Relaxed structures from a DFT study of a free-standing 3.93 nm thick (100) film of Cu (Fm-3m); 22 atomic layers

They can include metastable forms, forms that only their symmetry keeps from distorting, and reference structures, such as a clean host or a free molecule. Many lattices were held, and may come from another functional.

A film (22 Cu atoms), relaxed in PBEsol:
22
Lattice="2.5284 0 0 0 2.5284 0 0 0 52.5" pbc="T T F"
Cu 1.264 1.264 7.522
Cu 0 0 9.249
Cu 1.264 1.264 11.042
Cu 0 0 12.835
Cu 1.264 1.264 14.627
Cu 0 0 16.416
Cu 1.264 1.264 18.204
Cu 0 0 19.993
Cu 1.264 1.264 21.78
Cu 0 0 23.57
Cu 1.264 1.264 25.355
Cu 0 0 27.145
Cu 1.264 1.264 28.93
Cu 0 0 30.72
Cu 1.264 1.264 32.507
Cu 0 0 34.296
Cu 1.264 1.264 36.084
Cu 0 0 37.873
Cu 1.264 1.264 39.665
Cu 0 0 41.458
Cu 1.264 1.264 43.251
Cu 0 0 44.978

A film (22 Cu atoms), relaxed in r2SCAN:
22
Lattice="2.5284 0 0 0 2.5284 0 0 0 52.5" pbc="T T F"
Cu 1.264 1.264 7.466
Cu 0 0 9.202
Cu 1.264 1.264 11.007
Cu 0 0 12.808
Cu 1.264 1.264 14.608
Cu 0 0 16.406
Cu 1.264 1.264 18.197
Cu 0 0 19.984
Cu 1.264 1.264 21.774
Cu 0 0 23.568
Cu 1.264 1.264 25.357
Cu 0 0 27.143
Cu 1.264 1.264 28.932
Cu 0 0 30.726
Cu 1.264 1.264 32.516
Cu 0 0 34.303
Cu 1.264 1.264 36.094
Cu 0 0 37.892
Cu 1.264 1.264 39.692
Cu 0 0 41.493
Cu 1.264 1.264 43.298
Cu 0 0 45.034
